Relaxed structures: amorphous Sb38As30Se32

A learned potential made each cell by melting and quenching, and DFT then relaxed it at 0 K.

A cell of the glass, with its volume free (30 As, 38 Sb and 32 Se atoms), relaxed in r2SCAN+rVV10:
100
Lattice="14.2975 0 0 0 14.2975 0 0 0 14.2975" pbc="T T T"
Se 6.601 13.155 0.034
Sb 13.892 0.837 0.121
Se 1.915 2.273 0.166
As 3.944 6.176 0.253
Se 7.227 5.772 0.509
Se 10.323 9.055 0.596
Sb 10.339 4.525 1.132
As 13.345 10.325 1.119
Sb 1.432 6.284 1.219
As 5.643 2.451 1.329
As 12.826 3.654 1.291
As 0.972 11.88 1.359
As 7.84 1.26 1.693
Sb 11.636 12.278 2.021
As 12.451 5.926 2.137
As 4.667 7.757 2.106
Sb 8.512 8.305 2.322
Sb 3.18 1.892 2.388
As 2.275 8.46 2.552
Sb 6.664 4.488 2.693
As 13.952 13.465 2.777
Se 8.092 10.783 3.015
Sb 5.473 10.968 3.216
Se 10.915 0.779 3.343
Sb 2.648 4.621 3.333
Sb 9.295 2.909 3.352
As 13.509 9.433 3.428
As 4.854 6.036 3.851
Se 6.264 13.338 4.255
Se 14.11 3.008 4.36
Se 10.122 7.749 4.36
As 2.41 11.695 4.481
As 11.311 9.805 4.616
Sb 12.587 5.067 4.669
As 2.252 7.499 4.819
Sb 14.074 11.696 4.796
Se 5.14 2.53 5.006
Sb 5.511 9.077 5.281
Sb 12.575 1.08 5.374
As 14.196 7.155 5.54
As 2.401 13.87 5.603
Se 8.208 5.218 5.931
Sb 8.833 12.957 5.89
Sb 2.909 3.345 6.178
Sb 2.903 9.689 6.238
Sb 4.96 14.017 6.441
Sb 7.376 2.705 6.507
Se 10.868 2.599 6.69
Sb 12.539 9.204 6.931
As 8.152 10.542 6.957
Se 11.361 12.879 7.244
Sb 11.313 6.567 7.403
Se 4.218 5.142 7.595
As 0.761 5.986 7.598
Se 4.656 11.769 7.798
Se 7.872 14.282 7.897
Se 0.005 1.31 8.005
Sb 7.372 6.431 8.028
Sb 1.203 13.302 7.959
Sb 10.394 10.501 8.41
As 3.645 1.905 8.453
Sb 2.521 7.75 8.774
Sb 5.791 3.472 8.927
Se 9.561 7.829 8.943
Sb 6.941 11.572 9.136
Sb 11.416 2.254 9.223
As 13.168 5.702 9.18
Se 1.02 9.739 9.598
Sb 10.617 13.75 9.586
As 3.295 13.982 9.579
Sb 1.524 2.941 9.864
As 8.978 5.059 9.894
Se 6.267 9.086 9.947
Se 8.836 2.647 9.963
Se 13.033 13.217 10.496
Sb 12.551 7.586 11.03
Se 1.94 0.788 11.273
As 2.383 6.662 11.353
Se 7.343 5.766 11.484
Se 4.133 11.743 11.554
Se 5.473 1.085 11.659
Se 3.007 4.437 11.727
Sb 8.153 8.642 11.711
Se 9.302 11.122 11.853
As 0.892 9.822 11.994
Se 13.226 2.105 12.155
Sb 7.817 0.089 12.385
Se 11.361 5.682 12.352
As 4.292 7.656 12.57
Sb 12.606 11.783 12.613
As 0.395 7.535 12.656
Sb 13.549 4.481 13.17
Sb 6.383 3.765 13.254
Sb 3.246 10.019 13.314
Sb 4.223 13.744 13.265
As 0.666 12.91 13.403
As 8.609 2.247 13.83
Se 6.843 9.344 13.929
Se 11.183 13.548 14.053
As 8.728 10.893 14.208

A cell of the glass, with its volume free (30 As, 38 Sb and 32 Se atoms), relaxed in r2SCAN+rVV10:
100
Lattice="14.1503 0 0 0 14.1503 0 0 0 14.1503" pbc="T T T"
Sb 1.777 8.712 0.093
As 7.254 2.518 0.162
Se 6.38 8.684 0.416
Se 13.755 1.496 0.61
As 10.029 6.178 0.554
As 4.951 1.761 0.741
Se 3.77 5.607 0.667
As 11.528 9.042 0.68
As 6.331 12.496 0.837
As 8.614 13.505 0.77
Sb 1.327 3.569 1.113
Se 14.019 7.378 1.329
Se 1.326 10.707 1.669
Sb 6.044 5.099 1.751
As 11.83 11.192 1.923
As 9.772 4.222 2.074
As 8.152 1.308 2.184
Se 10.227 7.84 2.298
Sb 4.067 10.906 2.277
Sb 9.202 11.467 2.408
As 12.188 3.921 2.602
As 3.639 8.256 2.906
Sb 1.226 13.844 2.883
Sb 5.693 0.699 3.259
Se 11.655 0.045 3.425
Se 2.557 1.861 3.358
Sb 6.16 7.475 3.487
Se 8.993 5.14 4.123
Sb 1.481 5.481 4.133
Se 3.2 12.575 4.055
As 6.125 10.591 4.22
As 11.824 2.259 4.347
Se 5.515 3.159 4.259
As 9.531 13.322 4.306
Sb 13.638 9.331 4.607
Sb 12.769 5.622 4.654
As 10.967 9.577 4.795
As 2.688 9.12 4.972
Se 14.025 11.819 5.283
Sb 9.338 2.802 5.609
Se 5.21 6.173 5.59
As 6.979 12.446 5.641
Sb 1.94 3.085 5.682
As 8.005 8.932 5.938
As 10.462 11.672 5.957
As 4.653 10.067 6.09
Sb 2.152 7.009 6.509
Sb 13.204 3.401 6.57
Sb 6.24 3.54 6.745
Sb 10.233 7.666 6.665
Se 13.951 8.248 6.963
Sb 12.074 13.689 6.984
Sb 4.733 12.78 7.06
As 8.374 11.056 7.224
Sb 5.98 8.006 7.425
Se 10.295 4.237 7.52
Se 9.843 0.494 7.665
Sb 0.896 11.534 7.651
Se 6.32 1.006 7.816
Se 1.727 14.089 7.768
As 3.986 4.088 8.319
Se 0.078 5.11 8.549
As 14.007 1.136 8.702
As 7.436 5.582 8.903
As 12.676 11.828 8.873
Se 10.498 8.503 9.13
Se 3.08 8.894 9.415
Se 5.442 12.117 9.494
Sb 4.554 1.717 9.643
Sb 8.34 3.2 9.921
Sb 1.054 3.183 10.128
As 5.257 5.362 10.061
Sb 11.684 5.008 10.236
Se 6.84 9.092 10.224
Sb 3.114 11.357 10.447
Sb 0.131 7.904 10.635
Sb 8.677 7.241 10.677
Sb 13.495 13.594 10.709
Se 9.405 12.481 10.802
Sb 10.785 0.547 11.021
Sb 4.692 7.808 11.148
As 6.124 2.933 11.486
Se 12.996 3.147 11.549
Se 9.674 4.193 11.94
Se 12.107 7.08 11.886
Sb 11.177 10.925 11.852
Se 2.241 0.988 12.073
Se 1.485 6.095 12.052
Se 0.377 9.888 12.324
As 7.191 0.839 12.407
Se 4.047 10.7 12.756
Sb 6.782 10.736 12.944
Sb 3.271 3.283 13.233
As 5.118 13.962 13.366
Se 9.515 9.758 13.454
Sb 13.683 5.403 13.732
Sb 7.474 6.445 13.705
As 12.331 12.379 13.941
Sb 11.039 0.519 13.992
Sb 1.188 13.655 14.022

A cell of the glass, with its volume free (30 As, 38 Sb and 32 Se atoms), relaxed in r2SCAN+rVV10:
100
Lattice="14.2447 0 0 0 14.2447 0 0 0 14.2447" pbc="T T T"
As 14.183 2.342 0.103
As 5.431 5.637 0.214
As 10.707 12.268 0.204
As 7.444 14.218 0.263
As 10.76 1.659 0.439
Se 4.721 11.642 0.37
Se 12.475 5.688 0.637
As 2.194 1.526 0.769
Sb 5.581 3.02 0.804
As 3.993 8.566 0.779
As 0.286 4.579 1.171
As 3.217 6.239 1.18
Sb 7.818 9.538 1.171
Se 9.069 6.068 1.344
Sb 1.986 10.124 1.745
As 9.139 0.511 1.935
As 12.734 1.516 1.932
Sb 13.665 13.208 2.059
Se 0.236 8.26 2.226
Sb 10.499 8.585 2.276
Sb 4.881 13.146 2.465
As 1.913 14.096 2.488
Sb 3.308 3.509 2.57
Sb 6.511 6.119 2.626
As 5.6 8.641 2.627
Sb 10.117 4.16 2.726
Sb 7.669 2.566 2.89
Se 7.281 12.065 3.229
Se 11.324 10.776 3.607
As 4.181 5.713 4.13
Se 0.51 3.005 4.27
As 8.904 7.976 4.305
Se 3.807 11.715 4.391
Se 4.207 1.877 4.486
Se 12.739 6.138 4.615
Se 13.51 13.274 4.644
Sb 1.354 0.661 5.088
Sb 6.061 10.581 5.136
Sb 6.969 0.115 5.319
Se 9.346 4.355 5.262
Sb 9.406 10.443 5.287
Se 0.845 9.141 5.536
Se 9.531 13.946 5.593
Sb 5.321 3.944 5.763
Sb 10.551 6.588 5.941
Sb 2.415 6.505 6.155
Sb 11.666 2.389 6.262
Sb 13.778 4.385 6.334
As 4.48 8.148 6.711
As 1.799 10.942 6.759
As 5.901 12.502 7.057
Se 7.091 1.641 7.524
Se 10.654 9.681 7.451
Sb 12.007 12.031 7.517
Se 13.337 0.652 7.62
Se 3.518 4.466 7.559
Sb 13.464 8.32 7.711
Sb 9.113 0.163 8.149
As 3.691 9.986 8.195
Se 7.883 12.085 8.382
As 14.225 10.794 8.461
As 10.638 3.156 8.62
As 7.456 5.175 8.554
As 11.58 5.429 8.688
Se 1.232 6.901 8.868
Sb 5.235 6.759 8.971
Se 3.322 1.214 9.093
Sb 1.64 13.329 9.437
Se 0.294 3.405 9.648
Sb 9.378 6.723 9.59
Se 6.6 8.988 9.634
Sb 12.543 1.76 9.942
As 11.378 12.499 10.105
Sb 5.202 13.723 10.114
Sb 2.119 9.066 10.19
Se 12.355 8.596 10.404
Sb 6.733 3.382 10.455
Sb 9.795 10.428 10.734
As 3.425 11.826 10.85
Sb 13.314 5.35 10.858
Se 4.421 4.343 11.192
Sb 13.318 10.907 11.21
Sb 2.935 2.225 11.574
Se 0.529 14.099 11.583
Se 3.701 7.677 11.728
As 7.792 12.039 11.723
Sb 5.544 9.561 11.93
Sb 8.598 0.342 12.047
Se 11.584 3.736 12.044
Sb 9.867 5.746 12.314
As 4.806 0.602 12.518
Se 7.908 4.131 12.669
As 11.104 14.175 12.941
Se 7.706 8.395 13.074
Se 11.201 10.321 13.089
Sb 2.752 13.058 13.232
Se 1.194 10.457 13.549
As 1.598 5.727 13.6
Sb 14.011 7.722 13.988
As 8.268 11.95 14.112

A cell of the glass, with its volume free (30 As, 38 Sb and 32 Se atoms), relaxed in r2SCAN+rVV10:
100
Lattice="14.2433 0 0 0 14.2433 0 0 0 14.2433" pbc="T T T"
As 11.353 2.321 0.135
Sb 14.009 2.725 0.084
Se 0.638 11.226 0.188
Sb 10.511 13.649 0.29
Se 2.37 5.736 0.449
Sb 5.523 11.629 0.4
Sb 7.216 0.94 0.651
Sb 1.809 8.942 0.701
As 8.054 4.277 0.941
Sb 10.692 4.883 0.864
As 3.709 13.619 1.128
Sb 3.607 3.142 1.193
Sb 14.168 5.909 1.241
Sb 6.218 6.193 1.2
Sb 8.77 10.203 1.48
Se 10.036 7.855 1.673
Sb 12.621 10.947 2.096
Se 8.495 13.388 2.097
Se 12.303 13.56 2.18
As 5.085 1.019 2.26
Se 3.257 10.03 2.616
Se 0.203 8.077 2.684
Se 5.07 4.552 2.923
Sb 1.587 13.517 2.867
Sb 6.439 8.518 3.013
Se 1.511 1.88 3.159
Sb 3.663 7.446 3.466
As 8.874 2.275 3.869
Se 12.288 2.584 3.927
Sb 5.56 12.607 3.93
Sb 10.836 8.117 4.103
Se 10.718 10.709 4.071
As 9.826 4.452 4.511
As 1.153 4.918 4.586
As 7.564 5.357 4.804
As 8.199 7.708 4.87
Se 3.195 13.14 4.95
Sb 10.771 0.777 4.981
As 6.947 1.965 5.377
Sb 0.426 2.444 5.495
Se 5.805 10.467 5.48
Sb 0.196 10.866 5.51
As 7.351 13.789 5.507
Se 13.786 6.22 5.766
Se 13.867 13.397 6.011
Se 3.911 7.422 6.084
Sb 3.275 4.841 6.261
Sb 3.155 1.488 6.816
As 10.834 4.223 6.816
As 2.358 10.514 7.091
Se 9.194 11.127 7.055
As 7.538 8.13 7.211
Sb 12.543 9.548 7.322
As 10.461 1.889 7.44
Sb 6.793 5.533 7.372
As 5.798 13.575 7.38
As 8.044 2.33 7.595
As 1.166 14.116 7.725
Sb 13.768 4.601 7.893
Sb 6.712 11.077 7.881
Sb 0.887 8.424 8.094
As 9.622 7.789 8.458
As 2.073 5.091 8.638
Sb 9.277 5.129 8.783
Se 7.277 0.455 8.948
Sb 10.192 12.688 8.929
As 1.604 11.955 8.957
As 14.177 1.402 9.179
Se 12.436 11.324 9.207
Sb 2.365 2.494 9.45
Se 12.781 6.316 9.693
Se 5.373 4.128 9.872
Sb 3.918 8.399 9.852
As 3.774 12.701 9.958
Se 8.018 7.924 10.288
As 1.358 9.089 10.664
As 5.053 10.684 10.737
Se 8.698 11.846 10.887
Sb 5.621 1.934 11.282
Sb 0.534 6.595 11.419
Se 11.45 0 11.575
Sb 14.019 13.644 11.565
Se 8.25 2.29 11.696
Sb 11.307 2.729 11.685
Sb 9.552 9.514 11.677
Se 13.905 3.326 11.8
Sb 3.658 4.969 11.755
Se 4.72 7.354 12.096
As 2.488 12.542 12.078
Sb 13.458 10.785 12.219
Sb 7.877 4.793 12.55
Se 10.485 5.555 12.594
As 3.789 10.601 12.905
Se 6.427 13.494 13.045
As 2.833 0.449 13.339
As 5.281 3.654 13.388
Se 13.373 7.502 13.443
Se 7.625 9.413 13.481
As 0.498 0.173 14.13
Se 11.12 10.932 14.078

A cell of the glass, with its volume free (30 As, 38 Sb and 32 Se atoms), relaxed in r2SCAN+rVV10:
100
Lattice="14.2936 0 0 0 14.2936 0 0 0 14.2936" pbc="T T T"
Se 6.193 13.977 0.536
As 9.886 12.3 0.553
As 0.386 10.081 0.827
Sb 3.201 2.427 1.031
Se 9.197 2.772 1.248
Sb 1.178 5.988 1.248
Sb 11.401 7.149 1.186
Se 7.112 5.26 1.445
Sb 2.994 9.621 1.355
Sb 2.876 13.973 1.892
Sb 5.875 1.867 2.041
As 10.217 0.826 2.124
Sb 7.653 12.402 2.097
Sb 13.747 2.465 2.169
Sb 7.93 7.622 2.212
Sb 13.856 8.049 2.423
Sb 11.535 11.627 2.599
Se 0.374 0.041 2.781
Se 3.126 6.245 2.936
As 11.48 2.282 3.614
Sb 8.193 4.133 3.564
Se 5.872 8.537 3.601
Se 10.054 9.697 3.59
As 8.582 0.049 3.816
Se 4.366 0.649 3.863
Se 14.23 4.19 4.077
Sb 2.612 3.998 4.158
Se 9.049 6.533 4.316
Se 2.881 11.658 4.341
Se 5.592 4.301 4.381
As 10.394 12.938 4.736
As 12.033 0.467 5.197
Se 13.208 10.75 5.23
Se 6.854 11.641 5.325
Se 12.189 6.906 5.425
Sb 1.202 9.316 5.354
Sb 0.18 13.61 5.602
Sb 7.433 9.014 5.651
As 1.264 1.732 6.032
As 0.213 6.815 6.049
Sb 4.458 12.711 5.98
Sb 11.261 9.285 6.08
Sb 3.575 7.343 6.218
As 10.217 3.523 6.547
As 2.797 4.843 6.737
Sb 5.188 3.624 6.879
As 6.969 5.582 7.328
Sb 8.312 12.826 7.426
As 13.967 2.984 7.458
As 5.834 7.758 7.542
Se 2.792 0.658 7.584
Se 8.261 2.514 7.555
Sb 11.691 1.519 7.654
Sb 11.414 5.388 8.102
Sb 1.259 10.417 8.125
Se 13.493 13.365 8.144
Se 4.303 10.914 8.227
Se 8.486 10.503 8.359
Se 6.223 14.226 8.372
As 0.096 6.93 8.524
As 2.355 8.024 8.573
Se 13.232 9.038 8.713
Se 9.608 6.969 8.836
Sb 1.233 14.192 9.537
As 0.711 2.565 9.62
As 8.451 3.032 9.927
Sb 4.653 12.861 9.9
Sb 7.104 5.503 9.971
Se 9.798 13.806 9.971
Se 4.562 4.51 10.08
Sb 10.794 11.387 10.133
Sb 5.845 8.69 10.437
As 11.831 4.213 10.645
As 12.912 1.998 10.735
As 6.602 1.686 10.916
As 3.308 7.876 10.886
As 6.896 11.674 11.241
Sb 11.111 7.909 11.513
As 2.13 10.001 11.476
As 8.988 10.094 11.636
Se 12.977 11.978 11.567
Sb 13.423 6.046 11.849
Sb 8.165 13.972 12.046
Sb 4.605 4.338 12.644
Se 3.324 2.059 12.735
Se 9.242 6.475 12.658
Se 6.906 3.125 12.899
Sb 10.27 4.094 12.876
Sb 14.17 2.287 13.078
Se 6.118 8.297 13.094
As 0.662 8.697 13.057
Se 1.016 14.2 13.235
Sb 3.306 11.452 13.423
Sb 6.078 10.823 13.647
As 11.732 9.203 13.835
Se 11.936 1.163 13.893
Sb 13.009 13.028 13.907
As 2.651 7.55 13.962
As 12.492 5.037 14.146
As 9.401 9.992 14.065

A cell of the glass, with its volume free (30 As, 38 Sb and 32 Se atoms), relaxed in r2SCAN+rVV10:
100
Lattice="14.1712 0 0 0 14.1712 0 0 0 14.1712" pbc="T T T"
Sb 2.856 8.548 0.072
Se 10.833 11.242 0.305
Se 8.796 7.596 0.507
As 13.648 4.664 0.684
Sb 1.5 13.164 0.748
Sb 6.698 9.294 1.262
Se 4.011 10.53 1.301
Sb 13.013 2.063 1.371
Se 4.054 1.646 1.595
Se 13.14 13.358 1.633
Se 5.069 6.194 1.851
As 1.375 4.809 2.24
Sb 8.261 5.616 2.167
Se 0.405 8.466 2.151
Sb 5.544 13.758 2.174
Sb 10.292 2.408 2.4
Se 8.018 11.015 2.712
Se 10.764 4.91 2.89
Se 11.076 8.385 3.238
As 0.735 2.579 3.299
Sb 13.011 10.035 3.416
Sb 2.254 11.164 3.384
Sb 4.361 4.218 3.651
Sb 5.436 7.981 3.748
As 6.884 3.236 3.915
Sb 0.029 6.1 4.168
Se 4.087 12.875 4.158
Se 6.532 0.867 4.272
As 7.89 7.163 4.381
Sb 9.126 9.538 4.547
Se 10.564 1.775 4.973
As 13.689 3.579 5.225
As 2.507 9.124 5.29
Sb 9.349 13.683 5.333
Sb 13.261 14.129 5.284
As 4.618 6.047 5.579
Se 11.526 12.243 5.665
Se 0.979 12.353 5.696
As 3.381 2.351 5.801
As 2.208 6.549 5.867
Sb 0.056 9.575 6.302
Se 6.192 9.728 6.304
Se 10.841 5.92 6.351
As 1.623 3.976 6.464
Sb 7.438 3.259 6.55
Sb 8.313 5.988 6.994
Sb 3.878 10.569 7.278
Sb 4.766 3.902 7.554
Se 10.909 9.367 7.622
Se 13.174 1.001 7.724
Se 14.1 7.147 7.704
Sb 5.826 0.059 7.844
Sb 2.911 0.314 7.767
Se 9.167 0.207 7.864
Sb 7.784 10.8 8.254
Sb 11.655 7.079 8.565
As 6.089 7.289 8.678
Se 1.203 3.827 8.836
Sb 0.715 10.982 8.826
As 11.411 13.942 8.8
As 3.638 8.415 8.921
As 10.833 3.435 8.977
As 5.589 11.968 9.189
Se 8.801 4.572 9.456
Sb 11.9 10.905 9.611
Sb 3.255 2.379 9.719
As 7.59 8.723 9.983
Se 6.197 1.381 10.087
As 5.875 5.314 10.175
As 1.458 8.872 10.207
As 10.473 1.444 10.426
Sb 2.649 12.846 10.363
As 12.389 4.474 10.738
Se 9.423 11.976 10.729
Sb 5.299 9.639 11.046
Sb 0.537 0.555 11.1
Sb 3.602 6.164 11.278
Se 11.977 9.004 11.345
Sb 6.754 13.279 11.609
As 13.118 12.69 11.887
As 12.188 2.299 12.002
As 2.373 10.294 12.019
Sb 8.21 2.646 12.172
Sb 7.525 6.328 12.229
As 10.762 5.523 12.314
Se 0.287 6.955 12.464
Sb 9.542 10.05 12.465
As 0.742 4.564 12.704
Se 4.223 13.219 12.74
As 5.099 7.697 12.88
Sb 3.995 1.662 13.102
Se 6.949 10.957 13.239
Se 3.054 4.668 13.444
Sb 0.243 10.986 13.436
As 1.37 1.284 13.485
As 10.462 3.365 13.487
Se 7.748 0.586 13.663
Se 6.852 4.304 13.718
As 11.65 13.373 13.751
Sb 12.391 6.92 14.086
